Relaxed structures: In0.375Ga0.625As/In0.25Al0.5625Ga0.1875As on In0.375Al0.625As(001)

Each layer is strained to the substrate's lattice, and an alloy is one quasirandom cell.

Bulk In0.25Al0.5625Ga0.1875As, strained in its (001) plane (9 Al, 16 As, 3 Ga and 4 In atoms), relaxed in r2SCAN+rVV10:
32
Lattice="8.235 0 0 0 8.235 0 0 0 11.4126" pbc="T T T"
Ga 0.012 4.172 0.684
Al 4.103 4.163 0.684
In 0.014 8.19 0.69
Al 4.103 8.185 0.69
As 2.059 4.228 2.076
As 6.175 4.213 2.056
As 6.081 8.142 2.139
As 2.158 8.131 2.164
In 2.073 2.083 3.589
In 6.163 2.08 3.589
Al 2.071 6.159 3.585
Ga 6.163 6.159 3.585
As 0.013 6.181 4.973
As 4.102 6.159 4.996
As 0 2.058 5.164
As 4.119 2.059 5.193
Ga 0.016 4.166 6.441
Al 4.104 4.157 6.438
Al 0.015 8.191 6.45
Al 4.102 8.182 6.45
As 2.075 4.13 7.848
As 6.165 4.223 7.764
As 6.177 8.125 7.786
As 2.057 8.223 7.873
Al 2.075 6.161 9.245
Al 6.161 6.159 9.243
Al 2.076 2.076 9.259
In 6.157 2.072 9.25
As 0 6.085 10.563
As 4.118 6.174 10.649
As 0.093 2.156 10.699
As 4.022 2.056 10.786

A superlattice of the two layers (12 Al, 48 As, 20 Ga and 16 In atoms), relaxed in r2SCAN:
96
Lattice="8.235 0 0 0 8.235 0 0 0 34.547" pbc="T T T"
Ga 4.122 4.182 0.743
Ga 8.228 4.204 0.696
Ga 4.122 8.141 0.722
In 8.228 8.153 0.747
As 2.05 4.237 2.085
As 6.183 4.234 2.096
As 2.172 8.11 2.196
As 6.061 8.113 2.207
In 2.098 2.092 3.589
In 6.138 2.092 3.599
Ga 2.095 6.134 3.634
Ga 6.141 6.134 3.639
As 0.002 6.17 4.959
As 0.003 2.049 5.105
As 4.117 6.066 5.08
As 4.115 2.166 5.224
In 0.002 4.148 6.617
Ga 4.118 4.15 6.628
In 0.002 8.19 6.621
In 4.118 8.201 6.623
As 2.163 4.133 8.107
As 6.075 4.133 8.106
As 2.059 8.23 8.218
As 6.178 8.23 8.216
Ga 2.095 2.096 9.527
Ga 6.144 2.096 9.526
Ga 2.094 6.149 9.52
Ga 6.145 6.149 9.52
As 0.002 6.073 10.823
As 0.002 2.173 10.86
As 4.119 6.181 10.926
As 4.119 2.052 10.966
Ga 0.003 4.149 12.32
Ga 4.119 4.141 12.301
In 0.003 8.219 12.307
Ga 4.119 8.205 12.345
As 2.08 4.19 13.682
As 6.16 4.191 13.678
As 2.148 8.159 13.799
As 6.091 8.156 13.795
In 6.135 2.096 15.245
Ga 2.1 6.134 15.178
Ga 6.139 6.134 15.176
In 2.107 2.096 15.255
As 0.001 6.084 16.498
As 4.12 6.149 16.63
As 8.233 2.164 16.767
As 4.127 2.065 16.906
Al 4.121 4.188 18.134
Ga 8.232 4.208 18.092
Al 4.122 8.153 18.111
In 8.234 8.159 18.091
As 2.051 4.244 19.481
As 6.185 4.248 19.497
As 2.154 8.12 19.554
As 6.086 8.117 19.568
In 2.069 2.083 20.975
In 6.167 2.082 20.982
Al 2.068 6.164 20.997
Ga 6.168 6.165 21.033
As 0.022 6.186 22.395
As 4.094 6.163 22.413
As 0.002 2.06 22.56
As 4.115 2.062 22.583
Ga 0.017 4.164 23.844
Al 4.1 4.155 23.841
Al 4.098 8.19 23.849
Al 0.017 8.199 23.852
As 6.163 4.224 25.163
As 6.176 8.128 25.178
As 2.074 4.129 25.251
As 2.055 8.228 25.268
Al 2.072 2.073 26.649
In 6.157 2.069 26.642
Al 2.071 6.166 26.636
Al 6.161 6.166 26.636
As 8.234 6.092 27.96
As 4.114 6.184 28.033
As 0.094 2.149 28.089
As 4.016 2.045 28.164
Al 4.098 4.157 29.448
Ga 0.014 4.166 29.478
In 0.016 8.194 29.509
Al 4.097 8.189 29.496
As 6.154 4.193 30.817
As 2.077 4.221 30.854
As 6.072 8.152 30.945
As 2.163 8.137 30.987
Ga 6.137 6.132 32.334
In 2.095 2.102 32.403
In 6.138 2.095 32.397
Al 2.085 6.138 32.372
As 8.222 6.092 33.672
As 4.12 6.14 33.784
As 8.231 2.148 33.933
As 4.119 2.059 34.043
